Relaxed structures from a DFT study of Ti substituting for Rh at the Σ5 (310)[001] symmetric tilt grain boundary in CsCl-type RhAl

They can include metastable forms and reference structures, such as a clean host or a free molecule. Learned potentials proposed many of the starting structures, and made any amorphous part.

A periodic cell (78 Al, 77 Rh and 1 Ti atoms, net moment 1.1 μB), relaxed in r2SCAN with the first 24 atoms held:
156
Lattice="8.9356 0 0 0 9.419 0 0 0 25.4271" pbc="T T T"
Rh 0 4.357 0
Rh 2.979 4.357 0
Rh 5.957 4.357 0
Al 1.489 8.92 0
Al 4.468 8.92 0
Al 7.446 8.92 0
Rh 0 1.324 1.293
Rh 2.979 1.324 1.293
Rh 5.957 1.324 1.293
Al 1.489 6.071 1.302
Al 4.468 6.071 1.302
Al 7.446 6.071 1.302
Al 1.489 3.238 1.938
Al 4.468 3.238 1.938
Al 7.446 3.238 1.938
Al 1.489 3.238 23.49
Al 4.468 3.238 23.49
Al 7.446 3.238 23.49
Rh 0 1.324 24.134
Rh 2.979 1.324 24.134
Rh 5.957 1.324 24.134
Al 1.489 6.071 24.125
Al 4.468 6.071 24.125
Al 7.446 6.071 24.125
Rh 0 7.963 2.076
Rh 2.976 7.964 2.071
Rh 5.959 7.964 2.071
Al 1.488 0.448 3.056
Al 4.468 0.448 3.056
Al 7.447 0.448 3.056
Rh -0.001 5.109 3.059
Rh 2.977 5.107 3.053
Rh 5.957 5.107 3.053
Al 4.467 7.075 3.948
Rh -0.001 2.355 4.013
Rh 2.977 2.354 4.014
Rh 5.957 2.354 4.014
Al 1.486 7.067 3.966
Al 7.449 7.067 3.966
Al 1.484 4.203 4.942
Al 4.467 4.206 4.937
Al 7.45 4.203 4.942
Rh 2.976 8.94 4.954
Rh 5.958 8.94 4.954
Rh 8.935 8.942 4.96
Rh 2.994 6.13 5.835
Rh 5.94 6.13 5.835
Al 1.481 1.43 5.869
Al 4.467 1.413 5.863
Al 7.452 1.43 5.869
Rh -0.001 6.129 5.858
Rh 2.993 3.299 6.833
Rh 5.94 3.3 6.833
Al 4.467 8.002 6.846
Rh 8.935 3.324 6.867
Al 1.475 8.004 6.859
Al 7.458 8.004 6.859
Al 1.577 5.223 7.666
Al 7.356 5.224 7.666
Rh 2.976 0.487 7.751
Rh 5.957 0.487 7.751
Rh 8.934 0.491 7.755
Al 4.466 5.215 7.783
Al 1.51 2.355 8.731
Al 7.423 2.354 8.731
Rh 2.976 7.078 8.707
Rh 5.956 7.078 8.707
Al 4.466 2.392 8.751
Rh 8.934 6.957 8.755
Ti 8.934 4.501 9.63
Al 4.466 9.004 9.628
Rh 2.949 4.332 9.661
Rh 5.984 4.332 9.662
Al 1.479 8.985 9.651
Al 7.452 8.985 9.652
Rh 2.983 1.486 10.635
Rh 5.948 1.486 10.636
Rh 8.933 1.494 10.617
Al 4.466 6.188 10.804
Al 1.595 6.241 10.959
Al 7.338 6.24 10.958
Al 4.466 3.386 11.41
Rh 8.933 8.121 11.416
Rh 3.007 8.17 11.425
Rh 5.924 8.169 11.426
Al 1.514 3.346 11.459
Al 7.418 3.345 11.459
Al 1.482 0.502 12.717
Al 4.468 0.535 12.745
Al 7.454 0.502 12.717
Rh -0.001 5.05 12.753
Rh 2.994 5.06 12.798
Rh 5.94 5.06 12.799
Al 4.47 3.323 14.037
Rh 0.003 8.065 14.013
Rh 2.98 8.076 14.015
Rh 5.962 8.076 14.015
Al 1.487 3.336 14.051
Al 7.452 3.336 14.051
Al 1.495 6.167 14.69
Al 4.469 6.171 14.697
Al 7.444 6.167 14.69
Rh 0.002 1.435 14.799
Rh 2.982 1.437 14.81
Rh 5.959 1.438 14.81
Rh 0.001 4.301 15.802
Rh 2.982 4.293 15.801
Rh 5.957 4.293 15.801
Al 1.491 8.953 15.777
Al 4.47 8.951 15.778
Al 7.449 8.953 15.777
Al 1.488 2.343 16.701
Al 4.469 2.342 16.701
Al 7.45 2.343 16.701
Rh 0.002 7.058 16.752
Rh 2.98 7.053 16.754
Rh 5.96 7.053 16.754
Rh 0.002 0.47 17.677
Rh 2.98 0.469 17.68
Rh 5.959 0.469 17.68
Al 1.491 5.202 17.682
Al 4.469 5.202 17.682
Al 7.447 5.202 17.682
Rh 0.002 3.294 18.586
Rh 2.98 3.294 18.587
Rh 5.958 3.294 18.587
Al 1.49 7.992 18.602
Al 4.469 7.991 18.602
Al 7.448 7.992 18.602
Al 1.49 1.41 19.561
Al 4.469 1.41 19.561
Al 7.447 1.41 19.561
Rh 0.001 6.107 19.58
Rh 2.979 6.106 19.581
Rh 5.957 6.106 19.581
Al 1.49 4.197 20.487
Al 4.468 4.197 20.487
Al 7.447 4.197 20.487
Rh 0.001 8.93 20.48
Rh 2.979 8.93 20.481
Rh 5.958 8.93 20.481
Rh 0 2.348 21.411
Rh 2.979 2.347 21.411
Rh 5.957 2.348 21.411
Al 1.49 7.056 21.466
Al 4.468 7.056 21.466
Al 7.447 7.056 21.465
Al 1.49 0.446 22.376
Al 4.468 0.446 22.375
Al 7.446 0.445 22.375
Rh 0 5.102 22.374
Rh 2.978 5.101 22.375
Rh 5.957 5.102 22.375
Rh -0.001 7.961 23.354
Rh 2.978 7.961 23.354
Rh 5.956 7.961 23.354

A slab (78 Al, 77 Rh and 1 Ti atoms), relaxed in r2SCAN with the first 24 atoms held:
156
Lattice="8.9356 0 0 0 9.419 0 0 0 38.47" pbc="T T F"
Al 1.491 3.22 15.878
Al 4.47 3.22 15.878
Al 7.448 3.22 15.878
Rh 0.002 1.298 16.538
Rh 2.98 1.298 16.538
Rh 5.959 1.298 16.538
Al 1.491 6.065 16.52
Al 4.47 6.065 16.52
Al 7.448 6.065 16.52
Rh 0.002 4.334 17.822
Rh 2.98 4.334 17.822
Rh 5.959 4.334 17.822
Al 1.491 8.882 17.813
Al 4.47 8.882 17.813
Al 7.448 8.882 17.813
Rh 0.002 1.294 19.109
Rh 2.98 1.294 19.109
Rh 5.959 1.294 19.109
Al 1.491 6.041 19.126
Al 4.47 6.041 19.126
Al 7.448 6.041 19.126
Al 1.491 3.213 19.758
Al 4.47 3.213 19.758
Al 7.448 3.213 19.758
Al 7.448 3.149 6.425
Al 1.529 3.198 6.479
Al 4.433 3.198 6.479
Rh 0.016 1.443 7.333
Rh 2.981 1.377 7.326
Rh 5.944 1.443 7.332
Ti 7.448 6.115 7.326
Rh 5.977 4.318 8.126
Rh 8.919 4.319 8.124
Al 1.494 8.898 8.068
Al 4.466 8.898 8.068
Al 7.449 8.995 8.088
Rh 2.98 4.246 8.194
Al 1.522 2.355 9.123
Al 4.438 2.355 9.123
Al 7.448 2.378 9.109
Rh 2.98 7.123 9.128
Rh 5.984 7.096 9.052
Rh 8.911 7.095 9.053
Al 1.5 5.231 9.99
Al 4.46 5.231 9.99
Rh 0.006 0.46 10.066
Rh 2.979 0.476 10.082
Rh 5.953 0.46 10.065
Al 7.448 5.195 10.074
Rh 0.008 3.304 10.976
Rh 2.98 3.311 11.006
Rh 5.952 3.304 10.976
Al 1.514 7.987 10.966
Al 4.446 7.987 10.966
Al 7.448 7.983 10.954
Al 1.494 1.407 11.941
Al 4.466 1.407 11.941
Al 7.447 1.405 11.93
Rh 0.01 6.104 11.96
Rh 2.98 6.091 11.98
Rh 5.951 6.103 11.96
Al 1.49 4.197 12.877
Al 4.47 4.197 12.877
Al 7.448 4.197 12.872
Rh 0.002 8.921 12.853
Rh 2.98 8.922 12.869
Rh 5.958 8.921 12.853
Rh -0.001 2.339 13.806
Rh 2.98 2.339 13.815
Rh 5.96 2.338 13.806
Al 1.492 7.046 13.844
Al 4.469 7.046 13.844
Al 7.448 7.046 13.836
Al 1.489 0.436 14.757
Al 4.472 0.436 14.757
Al 7.448 0.434 14.754
Rh 0.001 5.09 14.773
Rh 2.98 5.089 14.781
Rh 5.96 5.09 14.773
Rh 0.001 7.95 15.732
Rh 2.981 7.95 15.739
Rh 5.96 7.949 15.732
Rh 0.001 7.934 19.904
Rh 2.979 7.934 19.902
Rh 5.959 7.934 19.903
Al 1.491 0.421 20.874
Al 4.47 0.421 20.875
Al 7.448 0.421 20.874
Rh 0.001 5.081 20.889
Rh 2.98 5.08 20.886
Rh 5.959 5.08 20.887
Rh 0.002 2.321 21.831
Rh 2.981 2.324 21.838
Rh 5.958 2.324 21.838
Al 1.49 7.03 21.796
Al 4.47 7.03 21.795
Al 7.449 7.03 21.796
Al 1.491 4.174 22.771
Al 4.47 4.176 22.772
Al 7.449 4.174 22.771
Rh 0.002 8.912 22.788
Rh 2.98 8.909 22.782
Rh 5.96 8.909 22.782
Al 1.491 1.391 23.69
Al 4.47 1.392 23.691
Al 7.449 1.391 23.69
Rh 0.002 6.087 23.702
Rh 2.98 6.087 23.696
Rh 5.96 6.087 23.696
Rh 0.003 3.256 24.652
Rh 2.981 3.265 24.663
Rh 5.96 3.265 24.663
Al 1.489 7.977 24.656
Al 4.47 7.976 24.655
Al 7.452 7.977 24.656
Rh 0.002 0.463 25.616
Rh 2.978 0.461 25.592
Rh 5.962 0.461 25.592
Al 1.49 5.157 25.594
Al 4.47 5.162 25.59
Al 7.45 5.157 25.594
Rh 0.002 7.047 26.533
Rh 2.974 7.05 26.52
Rh 5.966 7.05 26.52
Al 1.49 2.333 26.578
Al 4.47 2.333 26.576
Al 7.45 2.333 26.578
Rh 2.983 4.213 27.446
Rh 5.958 4.213 27.446
Rh 0.003 4.228 27.455
Al 1.49 8.98 27.486
Al 4.471 8.969 27.473
Al 7.451 8.98 27.486
Al 4.47 6.116 28.387
Rh 2.988 1.439 28.502
Rh 5.954 1.44 28.502
Al 1.452 6.072 28.465
Al 7.489 6.072 28.465
Rh 0.003 1.521 28.577
Rh 0.003 8.003 29.259
Rh 2.979 8.013 29.266
Rh 5.962 8.013 29.267
Al 1.526 3.387 29.424
Al 7.414 3.387 29.423
Al 4.47 3.296 29.507
Rh 3.002 5.22 30.172
Rh 5.938 5.219 30.173
Al 1.492 0.414 30.35
Al 4.471 0.401 30.356
Al 7.449 0.414 30.35
Al 1.518 6.935 31.136
Al 7.423 6.935 31.137
Al 4.47 6.955 31.238
Rh 0.003 8.66 31.965
Rh 2.969 8.748 31.98
Rh 5.973 8.747 31.979

A slab (78 Al, 77 Rh and 1 Ti atoms), relaxed in r2SCAN with the first 24 atoms held:
156
Lattice="8.9356 0 0 0 9.419 0 0 0 38.47" pbc="T T F"
Al 1.491 3.22 15.878
Al 4.47 3.22 15.878
Al 7.448 3.22 15.878
Rh 0.002 1.298 16.538
Rh 2.98 1.298 16.538
Rh 5.959 1.298 16.538
Al 1.491 6.065 16.52
Al 4.47 6.065 16.52
Al 7.448 6.065 16.52
Rh 0.002 4.334 17.822
Rh 2.98 4.334 17.822
Rh 5.959 4.334 17.822
Al 1.491 8.882 17.813
Al 4.47 8.882 17.813
Al 7.448 8.882 17.813
Rh 0.002 1.294 19.109
Rh 2.98 1.294 19.109
Rh 5.959 1.294 19.109
Al 1.491 6.041 19.126
Al 4.47 6.041 19.126
Al 7.448 6.041 19.126
Al 1.491 3.213 19.758
Al 4.47 3.213 19.758
Al 7.448 3.213 19.758
Al 1.552 3.05 6.378
Al 7.387 3.05 6.375
Al 4.471 3.174 6.523
Rh 0.001 1.389 7.337
Rh 2.994 1.344 7.358
Rh 5.946 1.344 7.357
Ti -0.001 4.764 7.923
Al 4.47 8.842 8.101
Al 1.471 8.855 8.098
Al 7.47 8.855 8.098
Rh 2.866 4.231 8.162
Rh 6.075 4.232 8.162
Al 1.478 2.377 9.099
Al 4.471 2.379 9.113
Al 7.461 2.377 9.1
Rh 0.002 6.993 9.121
Rh 2.962 7.088 9.121
Rh 5.977 7.088 9.121
Al 4.47 5.207 9.926
Rh 0.002 0.477 10.08
Rh 2.977 0.47 10.082
Rh 5.962 0.469 10.081
Al 1.548 5.218 10.104
Al 7.391 5.218 10.106
Al 1.501 7.984 10.95
Al 4.47 7.969 10.933
Al 7.438 7.984 10.95
Rh 0.002 3.336 10.957
Rh 2.992 3.3 10.994
Rh 5.948 3.3 10.994
Al 1.487 1.412 11.929
Al 4.47 1.394 11.935
Al 7.451 1.411 11.929
Rh 0.002 6.115 11.991
Rh 2.997 6.094 11.997
Rh 5.943 6.094 11.997
Al 1.492 4.198 12.875
Al 4.47 4.193 12.876
Al 7.447 4.198 12.875
Rh 0.002 8.927 12.857
Rh 2.982 8.919 12.862
Rh 5.956 8.92 12.862
Rh 0.002 2.345 13.803
Rh 2.979 2.34 13.81
Rh 5.959 2.34 13.81
Al 1.494 7.05 13.842
Al 7.445 7.05 13.842
Al 4.47 7.054 13.854
Al 1.491 0.437 14.75
Al 7.449 0.437 14.75
Al 4.469 0.437 14.754
Rh 0.002 5.09 14.779
Rh 2.981 5.087 14.787
Rh 5.959 5.087 14.787
Rh 0.002 7.952 15.734
Rh 2.979 7.952 15.741
Rh 5.961 7.952 15.741
Rh 0.001 7.934 19.902
Rh 2.98 7.934 19.903
Rh 5.958 7.934 19.903
Al 1.491 0.421 20.874
Al 4.469 0.421 20.874
Al 7.448 0.421 20.874
Rh 0.001 5.079 20.887
Rh 2.98 5.079 20.886
Rh 5.959 5.079 20.887
Rh 0.002 2.323 21.838
Rh 2.98 2.323 21.838
Rh 5.959 2.323 21.838
Al 1.491 7.028 21.795
Al 4.47 7.028 21.795
Al 7.448 7.028 21.795
Al 1.491 4.175 22.772
Al 4.47 4.175 22.772
Al 7.448 4.175 22.772
Rh 0.002 8.91 22.781
Rh 2.981 8.91 22.781
Rh 5.959 8.91 22.781
Al 1.491 1.391 23.69
Al 4.47 1.391 23.691
Al 7.448 1.391 23.69
Rh 0.002 6.085 23.698
Rh 2.981 6.085 23.698
Rh 5.959 6.085 23.698
Al 1.491 7.977 24.649
Al 4.47 7.977 24.649
Al 7.448 7.977 24.649
Rh 0.002 3.262 24.662
Rh 2.981 3.262 24.662
Rh 5.959 3.262 24.662
Rh 0.002 0.46 25.596
Rh 2.981 0.46 25.596
Rh 5.959 0.46 25.596
Al 1.491 5.153 25.598
Al 4.47 5.153 25.598
Al 7.448 5.153 25.598
Rh 0.002 7.049 26.519
Rh 2.98 7.049 26.519
Rh 5.959 7.049 26.519
Al 1.491 2.33 26.576
Al 4.47 2.33 26.576
Al 7.448 2.33 26.576
Rh 0.002 4.204 27.452
Rh 2.981 4.205 27.452
Rh 5.959 4.205 27.452
Al 1.491 8.97 27.481
Al 4.47 8.97 27.481
Al 7.448 8.97 27.481
Al 1.491 6.105 28.411
Al 4.47 6.105 28.411
Al 7.448 6.105 28.411
Rh 0.003 1.449 28.512
Rh 2.981 1.449 28.513
Rh 5.96 1.449 28.513
Rh 0.002 8.019 29.274
Rh 2.981 8.019 29.274
Rh 5.959 8.019 29.275
Al 1.491 3.329 29.484
Al 4.47 3.329 29.484
Al 7.448 3.329 29.484
Rh 0.002 5.222 30.193
Rh 2.98 5.222 30.193
Rh 5.959 5.222 30.193
Al 1.492 0.412 30.344
Al 4.47 0.412 30.344
Al 7.449 0.412 30.344
Al 1.491 6.962 31.217
Al 4.47 6.962 31.217
Al 7.448 6.962 31.217
Rh 0.002 8.767 31.982
Rh 2.981 8.767 31.982
Rh 5.959 8.767 31.982

A slab (78 Al, 77 Rh and 1 Ti atoms), relaxed in r2SCAN with the first 24 atoms held:
156
Lattice="8.9356 0 0 0 9.419 0 0 0 38.47" pbc="T T F"
Al 1.491 3.22 15.878
Al 4.47 3.22 15.878
Al 7.448 3.22 15.878
Rh 0.002 1.298 16.538
Rh 2.98 1.298 16.538
Rh 5.959 1.298 16.538
Al 1.491 6.065 16.52
Al 4.47 6.065 16.52
Al 7.448 6.065 16.52
Rh 0.002 4.334 17.822
Rh 2.98 4.334 17.822
Rh 5.959 4.334 17.822
Al 1.491 8.882 17.813
Al 4.47 8.882 17.813
Al 7.448 8.882 17.813
Rh 0.002 1.294 19.109
Rh 2.98 1.294 19.109
Rh 5.959 1.294 19.109
Al 1.491 6.041 19.126
Al 4.47 6.041 19.126
Al 7.448 6.041 19.126
Al 1.491 3.213 19.758
Al 4.47 3.213 19.758
Al 7.448 3.213 19.758
Al 1.492 3.185 6.507
Al 4.47 3.185 6.507
Al 7.449 3.185 6.507
Rh 0.002 1.375 7.342
Rh 2.981 1.375 7.342
Rh 5.959 1.375 7.342
Al 1.491 8.89 8.114
Al 4.47 8.89 8.114
Al 7.448 8.89 8.114
Rh 0.003 4.237 8.2
Rh 2.981 4.238 8.2
Rh 5.96 4.237 8.2
Al 1.491 2.374 9.122
Al 4.47 2.374 9.122
Al 7.448 2.374 9.122
Rh 0.001 7.11 9.134
Rh 2.979 7.11 9.134
Rh 5.958 7.11 9.134
Al 1.491 5.227 9.983
Al 4.47 5.227 9.983
Al 7.448 5.227 9.983
Rh 0.002 0.483 10.089
Rh 2.98 0.483 10.089
Rh 5.959 0.483 10.089
Al 1.491 7.981 10.946
Al 4.469 7.981 10.946
Al 7.448 7.981 10.946
Rh 0.002 3.311 11.011
Rh 2.981 3.311 11.01
Rh 5.959 3.311 11.01
Al 1.491 1.413 11.94
Al 4.469 1.413 11.94
Al 7.448 1.413 11.94
Rh 0.002 6.096 11.978
Rh 2.98 6.096 11.978
Rh 5.959 6.096 11.978
Al 1.491 4.204 12.873
Al 4.47 4.203 12.873
Al 7.448 4.203 12.873
Rh 0.002 8.922 12.862
Rh 2.98 8.922 12.862
Rh 5.959 8.922 12.862
Rh 0.002 2.344 13.82
Rh 2.98 2.344 13.82
Rh 5.958 2.344 13.82
Al 1.491 7.048 13.834
Al 4.469 7.048 13.834
Al 7.448 7.048 13.834
Al 1.491 0.436 14.751
Al 4.469 0.436 14.751
Al 7.448 0.436 14.751
Rh 0.002 5.09 14.783
Rh 2.98 5.09 14.783
Rh 5.959 5.09 14.783
Rh 0.002 7.951 15.736
Rh 2.98 7.951 15.736
Rh 5.959 7.951 15.736
Rh 0.001 7.935 19.902
Rh 2.979 7.935 19.902
Rh 5.959 7.935 19.903
Al 1.491 0.422 20.875
Al 4.469 0.422 20.874
Al 7.448 0.422 20.875
Rh 0.002 5.078 20.884
Rh 2.98 5.081 20.887
Rh 5.959 5.08 20.888
Rh 0.002 2.322 21.841
Rh 2.979 2.323 21.837
Rh 5.959 2.322 21.837
Al 1.491 7.03 21.794
Al 4.47 7.031 21.795
Al 7.449 7.03 21.794
Al 1.491 4.175 22.77
Al 4.47 4.175 22.771
Al 7.448 4.175 22.771
Rh 0.002 8.91 22.784
Rh 2.979 8.911 22.781
Rh 5.961 8.911 22.782
Al 1.491 1.39 23.696
Al 4.47 1.39 23.692
Al 7.448 1.39 23.696
Rh 0.002 6.085 23.695
Rh 2.98 6.09 23.7
Rh 5.96 6.09 23.7
Al 4.47 7.986 24.647
Rh 0.002 3.266 24.669
Rh 2.979 3.262 24.657
Rh 5.96 3.262 24.657
Al 1.487 7.979 24.655
Al 7.453 7.979 24.655
Rh 0.002 0.462 25.608
Rh 2.98 0.457 25.602
Rh 5.96 0.457 25.602
Al 1.49 5.16 25.592
Al 4.47 5.162 25.587
Al 7.449 5.16 25.592
Rh 2.987 7.06 26.52
Rh 5.952 7.06 26.52
Al 1.485 2.328 26.582
Al 4.47 2.318 26.558
Al 7.455 2.328 26.582
Rh 0.002 7.062 26.551
Rh 2.995 4.2 27.434
Rh 5.944 4.2 27.434
Rh 0.002 4.211 27.463
Al 1.479 8.976 27.501
Al 4.47 8.956 27.523
Al 7.461 8.976 27.501
Al 1.551 6.069 28.363
Al 4.47 6.143 28.428
Al 7.389 6.069 28.363
Rh 2.989 1.453 28.504
Rh 5.952 1.454 28.504
Rh 0.003 1.444 28.565
Rh 2.912 8.03 29.302
Rh 6.029 8.03 29.302
Al 1.5 3.373 29.434
Al 7.44 3.373 29.434
Al 4.47 3.328 29.487
Ti 0.002 7.935 29.667
Rh 2.984 5.217 30.195
Rh 5.955 5.216 30.196
Rh 0.002 5.366 30.209
Al 4.47 0.391 30.343
Al 1.6 0.611 30.433
Al 7.341 0.611 30.433
Al 4.47 6.982 31.234
Al 1.68 6.78 31.553
Al 7.26 6.779 31.555
Rh 0.002 8.673 31.83
Rh 2.986 8.794 32.021
Rh 5.955 8.794 32.021

A slab (78 Al and 78 Rh atoms), relaxed in r2SCAN with the first 24 atoms held:
156
Lattice="8.9356 0 0 0 9.419 0 0 0 38.47" pbc="T T F"
Al 1.491 3.22 15.878
Al 4.47 3.22 15.878
Al 7.448 3.22 15.878
Rh 0.002 1.298 16.538
Rh 2.98 1.298 16.538
Rh 5.959 1.298 16.538
Al 1.491 6.065 16.52
Al 4.47 6.065 16.52
Al 7.448 6.065 16.52
Rh 0.002 4.334 17.822
Rh 2.98 4.334 17.822
Rh 5.959 4.334 17.822
Al 1.491 8.882 17.813
Al 4.47 8.882 17.813
Al 7.448 8.882 17.813
Rh 0.002 1.294 19.109
Rh 2.98 1.294 19.109
Rh 5.959 1.294 19.109
Al 1.491 6.041 19.126
Al 4.47 6.041 19.126
Al 7.448 6.041 19.126
Al 1.491 3.213 19.758
Al 4.47 3.213 19.758
Al 7.448 3.213 19.758
Al 1.496 3.211 6.532
Al 4.466 3.211 6.532
Al 7.449 3.444 6.48
Rh 7.45 6.128 7.033
Rh 2.981 1.385 7.335
Rh 5.995 1.451 7.327
Rh 8.902 1.451 7.328
Al 7.448 8.803 7.923
Al 1.46 8.923 8.102
Al 4.501 8.922 8.101
Rh 2.981 4.237 8.236
Rh 0.025 4.321 8.245
Rh 5.938 4.32 8.244
Al 1.493 2.357 9.126
Al 4.469 2.357 9.126
Al 7.448 2.402 9.11
Rh 2.98 7.13 9.128
Rh 5.972 7.078 9.104
Rh 8.924 7.079 9.104
Al 1.508 5.242 10.024
Al 4.454 5.242 10.024
Rh 2.98 0.485 10.081
Rh 5.973 0.466 10.06
Rh 8.924 0.467 10.06
Al 7.448 5.218 10.056
Al 1.496 7.993 10.944
Al 4.465 7.992 10.944
Al 7.448 7.979 10.931
Rh 0.01 3.301 11.007
Rh 2.981 3.306 11.021
Rh 5.952 3.3 11.007
Al 1.485 1.401 11.931
Al 4.476 1.401 11.931
Al 7.448 1.409 11.929
Rh 0.009 6.106 11.981
Rh 2.981 6.101 11.989
Rh 5.952 6.105 11.981
Al 1.491 4.199 12.88
Al 4.47 4.199 12.88
Al 7.448 4.2 12.874
Rh 2.98 8.922 12.86
Rh 5.962 8.924 12.857
Rh 8.934 8.924 12.857
Rh 0.001 2.341 13.815
Rh 2.98 2.339 13.817
Rh 5.96 2.341 13.815
Al 7.448 7.049 13.838
Al 1.491 7.054 13.843
Al 4.47 7.054 13.843
Al 1.491 0.438 14.75
Al 4.47 0.438 14.751
Al 7.448 0.439 14.752
Rh 0.001 5.092 14.78
Rh 2.98 5.091 14.784
Rh 5.959 5.092 14.78
Rh 0.001 7.953 15.736
Rh 2.981 7.952 15.74
Rh 5.96 7.953 15.736
Rh 0.001 7.935 19.903
Rh 2.979 7.935 19.902
Rh 5.958 7.935 19.903
Al 1.491 0.422 20.875
Al 4.469 0.422 20.875
Al 7.448 0.422 20.875
Rh 0.001 5.082 20.889
Rh 2.98 5.08 20.886
Rh 5.959 5.08 20.886
Rh 0.001 2.322 21.831
Rh 2.98 2.324 21.838
Rh 5.958 2.324 21.839
Al 1.491 7.031 21.796
Al 4.469 7.03 21.794
Al 7.449 7.031 21.796
Al 1.491 4.175 22.771
Al 4.47 4.177 22.772
Al 7.449 4.175 22.771
Rh 0.002 8.912 22.788
Rh 2.98 8.91 22.782
Rh 5.96 8.91 22.782
Al 1.491 1.392 23.69
Al 4.47 1.393 23.691
Al 7.448 1.392 23.69
Rh 0.002 6.088 23.702
Rh 2.98 6.088 23.696
Rh 5.96 6.089 23.696
Rh 0.002 3.257 24.653
Rh 2.98 3.267 24.663
Rh 5.96 3.267 24.663
Al 1.489 7.978 24.656
Al 4.47 7.978 24.655
Al 7.451 7.979 24.656
Rh 0.002 0.464 25.616
Rh 2.978 0.463 25.592
Rh 5.961 0.463 25.592
Al 1.49 5.158 25.594
Al 4.47 5.164 25.59
Al 7.449 5.158 25.594
Rh 0.002 7.048 26.532
Rh 2.974 7.051 26.52
Rh 5.965 7.052 26.52
Al 1.49 2.334 26.578
Al 4.47 2.334 26.576
Al 7.45 2.334 26.578
Rh 2.982 4.215 27.446
Rh 5.957 4.215 27.446
Rh 0.002 4.229 27.455
Al 1.489 8.982 27.486
Al 4.47 8.971 27.473
Al 7.45 8.981 27.486
Al 4.47 6.117 28.388
Rh 2.988 1.441 28.502
Rh 5.953 1.441 28.502
Al 1.451 6.074 28.465
Al 7.488 6.074 28.465
Rh 0.002 1.523 28.577
Rh 0.003 8.005 29.258
Rh 2.978 8.015 29.267
Rh 5.962 8.014 29.267
Al 1.526 3.389 29.424
Al 7.413 3.389 29.423
Al 4.47 3.297 29.508
Rh 3.001 5.221 30.173
Rh 5.937 5.221 30.174
Al 1.491 0.415 30.351
Al 4.47 0.402 30.357
Al 7.448 0.415 30.351
Al 1.518 6.936 31.136
Al 7.422 6.936 31.136
Al 4.469 6.957 31.238
Rh 0.002 8.661 31.965
Rh 2.966 8.749 31.981
Rh 5.974 8.748 31.98
